Relaxed surfaces of SrPdO3 (Pnma)

Miller indices refer to the conventional cell with roughly a = 5.3 Å, b = 5.4 Å, c = 9.3 Å. A slab's termination, or an adsorbate's site, needn't be the most stable one. Unless it was free, the lattice is the bulk crystal's, which may come from another functional.

A (011) slab (36 O, 12 Pd and 12 Sr atoms), relaxed in r2SCAN+rVV10:
60
Lattice="5.3613 0 0 0 10.6135 0 0 0 27.9256" pbc="T T F"
O 3.423 3.002 7.744
O 4.619 8.308 7.744
Sr 4.02 0.356 7.959
Sr 4.022 5.663 7.959
O 0.671 1.672 8.562
O 0.668 4.342 8.555
O 2.01 6.979 8.562
O 2.013 9.649 8.555
Pd 2.041 3.01 9.207
Pd 0.64 8.317 9.207
Pd 4.733 3.007 9.266
Pd 3.309 8.314 9.266
O 3.35 1.706 9.997
O 3.353 4.313 9.984
O 4.692 7.013 9.997
O 4.689 9.62 9.984
O 0.718 3.019 10.755
O 1.963 8.326 10.755
Sr 1.342 0.389 10.858
Sr 1.339 5.696 10.858
Sr 4.039 3.12 12.372
Sr 4.003 8.427 12.372
O 4.705 0.475 12.467
O 3.337 5.782 12.467
O 2.043 1.791 13.187
O 0.648 4.506 13.245
O 0.638 7.098 13.187
O 2.033 9.812 13.245
Pd 0.672 0.514 13.958
Pd 3.353 0.505 13.968
Pd 2.008 5.82 13.958
Pd 4.689 5.812 13.968
O 4.714 1.819 14.681
O 3.319 4.534 14.739
O 3.328 7.126 14.681
O 4.723 9.841 14.739
O 2.024 0.544 15.459
O 0.657 5.85 15.459
Sr 1.322 3.205 15.554
Sr 1.359 8.512 15.554
Sr 4.022 0.629 17.068
Sr 4.02 5.936 17.068
O 4.643 3.306 17.17
O 3.399 8.612 17.17
O 2.008 2.012 17.942
O 2.012 4.619 17.929
O 0.672 7.319 17.942
O 0.669 9.926 17.929
Pd 0.628 3.318 18.659
Pd 3.321 3.315 18.719
Pd 2.053 8.625 18.659
Pd 4.721 8.622 18.719
O 4.694 1.983 19.371
O 4.69 4.653 19.363
O 3.348 7.29 19.371
O 3.352 9.96 19.363
Sr 1.339 0.662 19.966
Sr 1.342 5.969 19.966
O 1.938 3.324 20.182
O 0.743 8.63 20.182

A (001) slab (24 O, 8 Pd and 8 Sr atoms), relaxed in r2SCAN+rVV10:
40
Lattice="5.3613 0 0 0 5.4738 0 0 0 32.0379" pbc="T T F"
O 0.697 4.105 7.66
Sr 1.31 1.368 7.935
O 3.315 2.77 8.477
O 3.315 5.441 8.477
Pd 4.683 4.105 9.127
Pd 2.016 4.105 9.173
O 0.64 2.799 9.898
O 0.64 5.412 9.898
Sr 4.026 1.368 10.718
O 3.353 4.105 10.676
O 2.022 1.368 12.246
Sr 1.333 4.105 12.223
O 4.702 0.071 13.005
O 4.702 2.666 13.005
Pd 0.661 1.368 13.744
Pd 3.341 1.368 13.752
O 2.02 0.071 14.489
O 2.02 2.666 14.489
O 4.706 1.368 15.246
Sr 4.014 4.105 15.238
Sr 1.347 1.368 16.8
O 0.655 4.105 16.792
O 3.342 2.808 17.549
O 3.342 5.403 17.549
Pd 2.02 4.105 18.286
Pd 4.7 4.105 18.294
O 0.659 2.807 19.033
O 0.659 5.403 19.033
Sr 4.028 1.368 19.815
O 3.339 4.105 19.792
Sr 1.335 4.105 21.32
O 2.008 1.368 21.362
O 4.721 0.062 22.14
O 4.721 2.675 22.14
Pd 0.678 1.368 22.911
Pd 3.346 1.368 22.865
O 2.046 0.033 23.561
O 2.046 2.704 23.561
Sr 4.051 4.105 24.103
O 4.664 1.368 24.378

A (213) slab (72 O, 24 Pd and 24 Sr atoms), relaxed in r2SCAN+rVV10:
120
Lattice="11.8907 0 0 2.6224 11.9045 0 0 0 27.6752" pbc="T T F"
O 3.569 11.387 7.81
O 5.03 7.457 7.932
O 3.42 0.123 8.746
Pd 1.727 0.959 8.659
O 3.698 5.236 8.748
Pd 3.322 7.08 8.7
O 11.763 1.999 8.792
O 2.627 9.03 8.776
Sr 5.195 9.716 8.903
Sr 6 5.489 9.102
O 8.491 0.434 9.241
Sr 13.477 11.386 9.242
O 9.562 6.133 9.268
Sr 9.983 3.726 9.401
Pd 7.227 1.793 9.453
Pd 8.616 7.742 9.508
O 5.507 2.843 9.58
O 7.91 9.64 9.598
O 2.342 2.629 9.714
O 13.376 6.819 9.697
O 7.743 3.614 10.332
O 1.124 0.562 10.468
O 6.875 7.485 10.464
O 3.754 7.588 10.521
Pd 1.993 8.51 10.548
Pd 0.593 2.469 10.573
O 11.971 4.431 10.645
O 12.087 9.446 10.569
Sr 3.93 0.989 10.933
Sr 2.695 4.808 10.905
Sr 11.283 6.869 11.127
Sr 10.001 10.832 11.069
O 6.653 1.395 11.376
Pd 6.064 3.316 11.421
O 9.152 8.272 11.373
Pd 7.323 9.19 11.438
O 10.669 2.342 11.522
O 5.44 5.215 11.495
O 5.57 10.13 11.454
O 2.489 10.23 11.537
O 4.328 3.052 12.38
O 13.241 8.053 12.447
Pd 12.641 9.948 12.447
O 7.859 10.875 12.37
O 1.156 2.955 12.471
Pd 11.323 3.969 12.479
O 9.577 4.982 12.472
O 12.018 11.876 12.478
Sr 0.187 0.406 12.929
Sr 7.514 6.362 12.887
Sr 3.993 8.351 12.908
Sr 8.615 2.37 13.006
O 2.914 0.699 13.335
O 6.612 3.797 13.334
Pd 4.827 4.746 13.348
O 3.065 5.687 13.35
O 6.698 8.757 13.329
Pd 6.099 10.684 13.318
O 11.9 5.652 13.433
O 10.861 9.726 13.386
O 4.331 10.498 14.243
O 6.996 0.448 14.341
O 10.695 3.546 14.34
O 5.37 6.425 14.289
O 9.534 7.393 14.346
O 13.166 10.463 14.325
Pd 11.404 11.404 14.327
Pd 10.132 5.466 14.357
Sr 4.994 1.876 14.669
Sr 1.531 3.84 14.746
Sr 12.238 7.8 14.767
Sr 8.717 9.789 14.788
Pd 2.286 0.276 15.197
O 0.562 1.291 15.205
O 4.213 4.274 15.197
Pd 3.59 6.202 15.228
O 2.99 8.097 15.228
O 6.654 11.169 15.203
O 9.281 1.193 15.295
O 8.372 5.275 15.306
O 1.852 5.921 16.138
O 2.94 1.903 16.153
O 10.661 6.021 16.221
Pd 8.908 6.96 16.237
O 10.791 10.936 16.181
Pd 7.545 0.93 16.254
O 6.956 2.851 16.299
O 7.079 7.879 16.303
Sr 4.948 9.281 16.548
Sr 6.23 5.319 16.606
Sr 9.678 3.257 16.742
Sr 13.536 11.342 16.771
O 4.26 11.72 17.03
Pd 1.125 1.777 17.102
O 4.144 6.704 17.106
Pd 2.347 7.64 17.127
O 12.485 3.683 17.207
O 12.477 8.562 17.154
O 9.356 8.665 17.211
O 5.865 0.632 17.344
O 11.266 1.617 17.961
O 2.856 9.331 17.978
O 8.102 1.403 18.095
O 8.321 6.51 18.078
Pd 6.381 2.452 18.223
Pd 7.616 8.408 18.167
Sr 3.625 0.519 18.275
O 5.118 3.812 18.434
Sr 2.754 4.764 18.434
O 6.669 10.017 18.408
Sr 10.231 10.661 18.573
Sr 11.036 6.435 18.773
O 1.846 2.247 18.884
O 10.189 4.123 18.93
O 1.713 7.12 18.9
O 12.534 10.915 18.928
Pd 11.881 3.287 19.016
Pd 12.91 9.07 18.976
O 11.201 8.693 19.743
O 12.662 4.763 19.865

A (111) slab (36 O, 12 Pd and 12 Sr atoms), relaxed in r2SCAN+rVV10:
60
Lattice="7.662 0 0 3.7514 9.8668 0 0 0 25.7671" pbc="T T F"
O 6.212 3.493 7.934
O 5.291 5.998 7.919
Pd 4.508 4.286 8.086
O 3.521 2.458 8.439
O 2.546 4.984 8.44
O 7.274 8.146 8.657
Sr 7.596 5.38 8.802
Pd 9.172 8.86 8.811
O 10.965 9.448 8.789
Sr 1.974 0.518 9.13
O 8.356 2.786 9.559
Sr 3.934 6.883 9.701
Sr 5.871 1.982 9.776
Pd 2.548 3.535 9.784
O 4.392 4.239 10.031
O 9.157 7.435 10.24
O 8.194 9.841 10.287
Pd 7.298 8.067 10.645
O 6.402 6.316 10.96
O 5.444 8.732 11
O 2.52 2.075 11.235
O 9.246 4.508 11.288
Pd 8.34 2.756 11.553
O 7.381 0.987 11.87
O 6.451 3.421 11.917
O 3.57 6.61 12.197
Pd 5.433 7.31 12.438
Sr 4.012 3.925 12.635
Sr 9.718 8.88 12.602
O 7.303 8.025 12.687
O 4.588 1.301 13.08
Sr 7.879 5.401 13.132
Sr 2.173 0.445 13.165
Pd 6.458 2.016 13.329
O 8.321 2.715 13.57
O 5.44 5.904 13.85
O 4.51 8.338 13.897
Pd 3.551 6.57 14.215
O 2.645 4.817 14.479
O 9.371 7.251 14.532
O 6.447 0.593 14.767
O 5.489 3.01 14.807
Pd 4.592 1.259 15.122
O 2.734 1.891 15.527
O 7.449 9.351 15.48
O 7.499 5.086 15.736
Pd 9.343 5.791 15.983
Sr 6.02 7.343 15.991
Sr 7.957 2.442 16.066
O 3.534 6.54 16.208
Sr 9.917 8.808 16.637
Pd 2.719 0.466 16.956
Sr 4.295 3.945 16.965
O 4.677 9.744 16.978
O 4.617 1.18 17.11
O 1.683 4.342 17.327
O 8.37 6.868 17.328
Pd 7.383 5.04 17.681
O 6.6 3.328 17.848
O 5.679 5.833 17.833

A (211) slab (60 O, 20 Pd and 20 Sr atoms), relaxed in r2SCAN+rVV10:
100
Lattice="10.6135 0 0 -4.9672 10.8035 0 0 0 29.7298" pbc="T T F"
O 1.445 9.071 7.581
Pd 0.383 10.409 8.1
O -3.77 9.496 8.46
O 3.949 0.39 9.246
O 6.582 0.471 9.348
Pd -4.821 10.552 9.443
O -0.034 1.652 10.047
O 6.785 4.403 9.962
Sr 2.617 8.932 9.98
O -1.152 4.247 10.223
Sr -2.123 8.863 10.266
Sr 7.932 2.274 10.512
O 3.914 6.843 10.63
Pd -2.483 5.502 10.657
O 0.283 9.205 10.66
Pd 5.216 0.36 10.791
Sr 2.607 2.198 10.811
O 4.295 10.522 10.851
O -3.741 10.471 11.123
O 5.158 2.377 11.198
O 6.833 7.051 11.373
O 2.518 4.573 11.515
O -1.162 6.883 11.574
Sr 5.22 4.843 11.779
Pd -0.121 0.921 11.907
Pd 2.704 6.431 12.02
O 3.869 0.4 12.294
O 6.477 0.423 12.341
Sr 0.055 4.641 12.318
O 7.939 5.024 12.533
O 2.724 8.425 12.575
O 9.168 2.166 12.721
O 1.15 2.18 12.79
Sr 5.327 8.611 12.782
Pd -2.6 6.955 12.96
Pd 5.163 1.727 13.084
Sr 0.096 8.718 13.057
O -2.57 8.926 13.378
O 3.923 6.368 13.543
O 1.361 6.395 13.631
O 10.424 0.191 13.782
O 3.848 3.01 13.909
O 6.449 3.021 13.923
Pd -0.185 2.156 14.302
O 6.624 7.005 14.447
Pd 2.681 7.694 14.433
Sr 2.472 0.531 14.467
Sr 7.785 0.494 14.453
O -1.403 6.928 14.59
O -0.192 4.108 14.748
O 5.159 1.052 14.981
O 1.403 9.035 15.14
Sr 2.495 4.629 15.263
Sr 7.795 4.666 15.277
Pd -2.681 8.269 15.297
O 3.99 8.959 15.283
Pd 5.152 3.004 15.428
O 9.132 2.139 15.807
O 1.119 2.15 15.821
O 5.157 4.969 15.948
O -1.361 9.568 16.099
O -3.923 9.595 16.187
O 2.57 7.037 16.352
Pd -0.195 3.433 16.646
Sr -0.096 7.245 16.673
Pd 2.6 9.008 16.77
O 3.817 2.98 16.94
Sr 5.287 7.352 16.948
O 6.413 2.994 17.009
O 7.642 0.136 17.196
O -2.724 7.538 17.155
Sr 4.912 0.519 17.412
O -1.51 4.737 17.389
O 1.098 4.76 17.436
Pd -2.704 9.533 17.71
Pd 5.089 4.239 17.823
Sr 10.361 0.317 17.95
O 2.449 0.587 18.215
O 1.162 9.081 18.156
O 3.78 8.913 18.357
O -0.191 2.783 18.532
O 3.741 5.493 18.606
Sr 2.36 2.962 18.919
Pd -0.249 4.8 18.939
O 6.319 5.442 18.878
O -0.283 6.758 19.069
O -3.914 9.121 19.1
Pd 2.483 10.461 19.073
Sr 7.649 2.886 19.217
O 6.12 0.913 19.506
Sr 2.123 7.101 19.464
O 5.001 3.508 19.683
Sr -2.617 7.032 19.749
O 8.796 0.757 19.768
Pd 4.821 5.411 20.287
O -1.615 4.689 20.382
O 1.018 4.77 20.483
O 3.77 6.468 21.27
Pd -0.383 5.555 21.63
O -1.445 6.892 22.149

A (110) slab (36 O, 12 Pd and 12 Sr atoms), relaxed in r2SCAN+rVV10:
60
Lattice="7.662 0 0 0 9.093 0 0 0 27.8234" pbc="T T F"
O 5.335 8.552 7.927
O 6.181 6.116 8.748
Pd 4.501 6.982 8.668
O 2.5 7.739 8.729
Sr 7.575 7.979 9.052
Sr 3.759 0.851 9.154
O 1.512 2.146 9.234
Pd 7.344 2.178 9.545
O 5.421 2.837 9.661
O 3.535 5.41 9.678
O 6.415 0.718 10.522
Pd 2.531 6.882 10.517
O 4.347 7.683 10.472
O 0.701 6.02 10.59
Sr 5.856 5.214 10.953
Sr 2.163 3.834 11.099
O 7.333 2.954 11.395
Pd 5.456 2.174 11.531
O 1.491 8.331 11.495
O 3.594 1.453 11.591
O 2.524 6.101 12.418
Pd 0.65 6.781 12.434
O 4.535 3.678 12.476
O 6.416 7.482 12.5
Sr 0.21 0.735 12.997
Sr 4.02 8.251 12.99
O 5.443 1.444 13.417
O 7.403 5.257 13.425
Pd 3.573 2.201 13.467
O 1.731 2.984 13.507
O 0.622 7.531 14.317
O 2.613 0.71 14.399
O 4.573 5.991 14.406
Pd 6.442 6.748 14.357
Sr 5.995 3.705 14.833
Sr 2.143 5.281 14.826
O 3.599 2.935 15.323
O 5.48 8.224 15.347
O 7.491 1.555 15.406
Pd 1.704 2.234 15.39
O 6.421 6 16.233
O 0.862 3.785 16.328
Pd 4.559 6.72 16.293
O 2.682 7.5 16.428
Sr 0.19 8.38 16.724
Sr 4.16 0.667 16.871
O 1.653 1.474 17.233
Pd 7.484 2.336 17.306
O 3.6 5.265 17.301
O 5.668 3.136 17.352
O 6.48 0.863 18.146
O 4.594 7.383 18.163
Pd 2.671 6.724 18.278
O 0.841 6.693 18.59
Sr 6.256 5.397 18.67
Sr 2.44 3.432 18.772
O 3.835 1.569 19.075
O 7.515 3.192 19.095
Pd 5.514 2.435 19.156
O 4.68 4.005 19.896

A (212) slab (60 O, 20 Pd and 20 Sr atoms), relaxed in r2SCAN+rVV10:
100
Lattice="10.5559 0 0 -2.723 11.8819 0 0 0 26.335" pbc="T T F"
O -2.333 11.048 7.294
O 5.645 2.427 7.872
O 2.679 5.405 8.13
Sr 1.149 1.295 8.384
O -0.493 3.026 8.396
O 4.725 7.07 8.695
Pd 7.299 10.36 8.668
Sr 7.571 1.164 8.796
Pd 8.748 4.305 8.833
O 2.856 11.781 8.832
Pd 4.429 1.386 8.897
Sr 4.969 4.621 8.869
Pd 2.846 7.098 8.928
O 2.932 2.872 9.16
O 7.41 5.784 9.178
O 5.424 10.394 9.279
O 0.794 7.213 9.374
O 10.096 0.141 9.8
Sr 1.207 4.633 9.925
O 2.807 8.897 9.94
O 2.884 0.392 10.058
O 7.469 3.366 10.081
Sr -1.497 7.638 10.309
O 9.37 5.015 10.636
O 7.348 9.53 10.56
O 4.797 1.979 10.706
O 2.787 6.55 10.809
Sr 5.117 8.052 10.851
Pd 2.855 2.136 11.003
Pd 6.094 11.079 11.017
Pd 7.389 5.116 11.054
Pd 1.462 8.016 11.061
Sr 2.364 11.032 11.11
O 7.532 0.7 11.264
O 0.865 2.276 11.337
O 0.117 9.516 11.27
O 5.441 5.242 11.415
O 2.795 3.916 11.985
O 7.362 6.885 11.986
Sr -1.478 11.413 11.957
O 4.794 10.167 12.215
Sr 9.052 2.669 12.26
O 0.081 7.122 12.294
O 6.729 11.764 12.814
O 2.777 1.489 12.932
O 2.018 8.763 12.879
Sr 5.118 2.951 12.977
O 7.354 4.477 12.986
Pd 1.475 2.987 13.141
Pd 7.445 0.066 13.163
Pd 6.022 5.988 13.194
Pd 0.052 8.909 13.172
O 0.143 4.499 13.349
Sr 2.378 6.024 13.358
O 4.72 7.487 13.403
O 5.478 0.212 13.456
O -1.955 9.093 13.521
O 7.416 1.853 14.041
Sr 9 6.307 14.075
O -0.02 10.691 14.12
O 0.134 2.09 14.348
O 4.702 5.059 14.35
Sr 6.252 9.444 14.378
O 2.056 3.733 14.92
O 6.632 6.699 14.998
O -0.035 8.275 15.071
O 4.656 11.341 15.065
Sr 2.409 9.825 15.225
Pd 6.035 0.959 15.274
Pd 0.108 3.86 15.281
Pd 4.642 6.839 15.332
Pd -1.32 9.779 15.317
Sr 2.38 0.924 15.484
O 4.71 2.425 15.526
O 2.7 6.996 15.629
O 8.683 3.96 15.699
O -2.574 11.327 15.775
Sr 8.994 1.338 16.026
O 0.028 5.609 16.254
O 4.613 8.583 16.277
O 4.69 0.079 16.395
Sr 6.29 4.342 16.41
O 7.956 8.835 16.535
O 6.703 1.762 16.96
O -0.65 10.464 17.056
O 0.087 3.192 17.156
O 4.565 6.103 17.175
Pd 4.651 1.877 17.407
Pd 3.068 7.59 17.438
Sr 2.528 4.354 17.466
Pd 9.304 4.67 17.502
Sr -0.074 7.812 17.539
O 1.918 9.077 17.503
O 2.772 1.905 17.64
Pd 8.031 10.497 17.667
O 7.99 5.949 17.939
Sr 6.348 7.68 17.951
O 4.818 3.57 18.205
O 1.852 6.549 18.463
O 7.106 9.809 19.041

A (212) slab (60 O, 20 Pd and 20 Sr atoms), relaxed in r2SCAN+rVV10:
100
Lattice="10.5559 0 0 -2.723 11.8819 0 0 0 26.335" pbc="T T F"
O -2.318 11.037 7.304
O 5.646 2.432 7.871
O 2.665 5.4 8.14
Sr 1.132 1.295 8.386
O -0.566 2.968 8.402
O 4.716 7.067 8.697
Pd 7.304 10.348 8.671
Sr 7.592 1.183 8.799
Pd 8.731 4.312 8.829
O 2.865 11.789 8.831
Pd 4.431 1.387 8.89
Sr 4.969 4.616 8.884
Pd 2.84 7.093 8.931
O 2.926 2.868 9.15
O 7.407 5.801 9.188
O 5.428 10.391 9.274
O 0.792 7.213 9.378
O 10.109 0.121 9.81
Sr 1.191 4.631 9.937
O 2.806 8.891 9.94
O 2.887 0.391 10.051
O 7.45 3.371 10.094
Sr -1.502 7.635 10.316
O 9.364 5.017 10.644
O 7.34 9.514 10.561
O 4.795 1.985 10.698
O 2.781 6.544 10.811
Sr 5.119 8.044 10.856
Pd 2.854 2.135 10.995
Pd 6.093 11.068 11.017
Pd 7.386 5.12 11.06
Pd 1.461 8.015 11.065
Sr 2.368 11.033 11.107
O 7.537 0.697 11.261
O 0.863 2.275 11.328
O 0.122 9.519 11.273
O 5.437 5.25 11.423
O 2.794 3.917 11.977
O 7.362 6.889 11.999
Sr -1.479 11.413 11.959
O 4.785 10.162 12.21
Sr 9.049 2.673 12.254
O 0.08 7.126 12.299
O 6.726 11.75 12.815
O 2.778 1.488 12.923
O 2.02 8.76 12.883
Sr 5.118 2.954 12.971
O 7.351 4.477 12.992
Pd 1.474 2.985 13.133
Pd 7.443 0.062 13.159
Pd 6.022 5.99 13.202
Pd 0.054 8.913 13.176
O 0.146 4.498 13.343
Sr 2.379 6.021 13.364
O 4.718 7.487 13.412
O 5.477 0.216 13.452
O -1.952 9.108 13.52
O 7.417 1.849 14.036
Sr 9.004 6.302 14.081
O -0.012 10.695 14.125
O 0.134 2.086 14.336
O 4.702 5.058 14.358
Sr 6.252 9.445 14.376
O 2.06 3.726 14.912
O 6.634 6.701 15.007
O -0.041 8.279 15.074
O 4.652 11.338 15.062
Sr 2.405 9.824 15.228
Pd 6.035 0.96 15.27
Pd 0.11 3.855 15.274
Pd 4.643 6.84 15.34
Pd -1.32 9.789 15.318
Sr 2.378 0.932 15.479
O 4.716 2.431 15.524
O 2.701 6.99 15.637
O 8.688 3.958 15.691
O -2.566 11.343 15.774
Sr 8.998 1.341 16.019
O 0.046 5.605 16.241
O 4.609 8.584 16.284
O 4.691 0.084 16.395
Sr 6.306 4.344 16.398
O 7.943 8.854 16.525
O 6.704 1.762 16.957
O 0.09 3.174 17.147
O -0.654 10.466 17.061
O 4.571 6.107 17.185
Pd 4.657 1.882 17.404
Pd 3.066 7.589 17.445
Sr 2.528 4.359 17.451
Pd 9.322 4.663 17.506
Sr -0.095 7.792 17.536
O 1.909 9.068 17.504
O 2.781 1.909 17.638
Pd 8.025 10.509 17.664
O 8.063 6.008 17.933
Sr 6.365 7.68 17.949
O 4.832 3.576 18.195
O 1.851 6.544 18.464
O 7.092 9.82 19.031

A (221) slab (72 O, 24 Pd and 24 Sr atoms), relaxed in r2SCAN+rVV10 with the first 56 atoms held:
120
Lattice="7.662 0 0 3.7514 18.585 0 0 0 28.4937" pbc="T T F"
O 2.526 4.079 11.867
Sr 9.731 11.006 11.909
O 3.579 8.707 11.954
O 8.336 13.351 11.966
Pd 3.555 0.156 12.071
Pd 8.336 4.795 12.056
Pd 5.43 9.438 12.069
Pd 10.212 14.098 12.059
O 7.307 10.185 12.162
Sr 5.911 12.529 12.218
O 4.402 14.829 12.174
O 1.703 0.872 12.261
O 6.46 5.516 12.273
O 7.38 3.132 12.704
O 6.387 17.076 12.68
Sr 4.036 6.165 12.835
Sr 7.855 7.684 13.167
O 4.511 10.717 13.298
O 9.256 15.358 13.322
O 5.431 8.333 13.729
O 10.188 12.977 13.741
Sr 5.98 1.319 13.783
O 4.584 3.663 13.84
O 3.579 17.605 13.828
Pd 6.461 4.41 13.933
Pd 3.555 9.054 13.945
Pd 8.336 13.693 13.93
Pd 5.43 18.336 13.943
O 3.555 0.498 14.036
O 8.312 5.142 14.048
Sr 2.16 2.842 14.092
O 9.365 9.77 14.135
O 6.46 14.414 14.147
O 2.635 7.388 14.554
O 7.38 12.029 14.578
Sr 4.036 15.063 14.709
Sr 7.855 16.581 15.041
O 0.76 1.03 15.172
O 5.504 5.671 15.196
O 6.436 3.289 15.615
O 5.431 17.231 15.603
O 7.489 7.917 15.702
Sr 5.98 10.217 15.657
O 4.584 12.561 15.714
Pd 4.585 4.005 15.804
Pd 9.341 8.649 15.817
Pd 6.461 13.308 15.807
Pd 11.217 17.952 15.819
O 3.555 9.396 15.91
O 8.312 14.04 15.922
O 5.614 0.083 16.009
O 2.708 4.727 16.021
Sr 9.822 11.74 15.966
O 10.297 16.286 16.428
O 3.628 2.342 16.452
Sr 7.946 5.376 16.583
O 5.335 7.371 7.981
O 6.183 4.832 8.367
Pd 4.498 5.693 8.388
O 2.508 6.444 8.608
Sr 7.575 6.659 8.986
O 3.52 3.943 9.051
Sr 3.782 8.538 9.469
O 9.152 9.72 9.776
O 5.278 16.211 9.758
O 7.211 1.184 9.968
Pd 5.425 0.574 10.109
Sr 1.987 2.126 10.114
O 8.352 4.427 10.094
Pd 7.319 9.801 10.125
O 7.282 18.436 10.097
Pd 2.538 5.234 10.178
O 6.224 13.773 10.179
Pd 4.514 14.555 10.245
O 4.368 6 10.299
Sr 5.856 3.662 10.448
O 5.42 10.446 10.364
O 10.22 15.292 10.475
O 6.376 8.174 10.796
Sr 7.609 15.761 10.762
O 3.525 12.83 10.91
Sr 3.929 17.397 11.34
O 4.455 1.827 11.385
O 1.548 6.482 11.446
O 9.16 18.036 11.792
Sr 4.174 6.834 16.948
O 8.472 9.959 17.051
O 5.48 14.567 17.076
Sr 2.264 0.488 17.422
O 1.662 7.525 17.475
O 6.442 12.195 17.49
O 7.49 16.814 17.605
Pd 7.481 8.31 17.721
Pd 4.584 12.902 17.706
Pd 9.342 17.54 17.713
Sr 6.15 2.041 17.767
Pd 2.706 3.61 17.76
O 4.62 4.281 17.764
O 11.198 18.312 17.781
O 0.886 3.098 17.893
O 5.649 9.057 17.935
O 10.363 13.552 17.993
O 6.515 6.692 18.275
O 3.685 11.217 18.396
Sr 7.952 14.306 18.419
O 4.616 0.277 18.823
Sr 4.287 15.926 19.001
O 3.845 7.204 19.309
O 9.339 16.379 19.312
Sr 2.445 9.102 19.384
Pd 7.372 17.136 19.522
O 5.667 17.943 19.515
Pd 5.531 8.02 19.572
O 7.518 8.798 19.647
Pd 2.699 12.414 19.632
Sr 6.247 11.047 19.7
O 4.589 13.154 19.686
O 8.539 12.251 19.938
O 6.569 15.49 20.002
O 4.698 9.395 20.619
